Relaxed structures: Ca4Sb2Se

The amount of Sn in Ca4Sb2Se was varied, by putting it in place of one Sb atom in cells of 28 and 14 atoms. In each cell the atoms and the lattice relaxed.

Sn substituting for Sb in Ca4Sb2Se (P-6m2), 12.5% Sn, spin-polarized, relaxed in PBEsol (VASP):
{"group": "P3m1", "cell": {"a": 9.879, "c": 11.245}, "sites": [["Ca", "1a", 0, 0, 0.5367], ["Ca", "1b", "1/3", "2/3", 0.0194], ["Ca", "1c", "2/3", "1/3", 0.2535], ["Ca", "1c", "2/3", "1/3", 0.7462], ["Ca", "3d", 0.0026, 0.5013, 0.4859], ["Ca", "3d", 0.1501, 0.3003, 0.2456], ["Ca", "3d", 0.1723, 0.3445, 0.7534], ["Ca", "3d", 0.3587, 0.1794, 0.9998], ["Sb", "1a", 0, 0, 0.8215], ["Sb", "3d", 0.0055, 0.5027, 0.1859], ["Sb", "3d", 0.5015, 0.0029, 0.8394], ["Se", "1c", "2/3", "1/3", 0.5003], ["Se", "3d", 0.1645, 0.3291, 0.5006], ["Sn", "1a", 0, 0, 0.0904]]}

Sn substituting for Sb in Ca4Sb2Se (P-6m2), 25% Sn, spin-polarized, relaxed in PBEsol (VASP):
14
Lattice="5.0109 0 0 -2.5055 4.3396 0 0 0 21.9027" pbc="T T T"
Ca 0 0 0.066
Sn 0 2.893 1.534
Ca 2.505 1.447 2.551
Se 2.505 1.447 5.405
Ca 0 2.893 5.471
Ca 2.505 1.447 8.204
Sb 0 2.893 9.071
Ca 0 0 10.965
Sb 0 2.893 12.883
Ca 2.505 1.447 13.726
Se 2.505 1.447 16.526
Ca 0 2.893 16.482
Ca 2.505 1.447 19.333
Sb 0 2.893 20.151
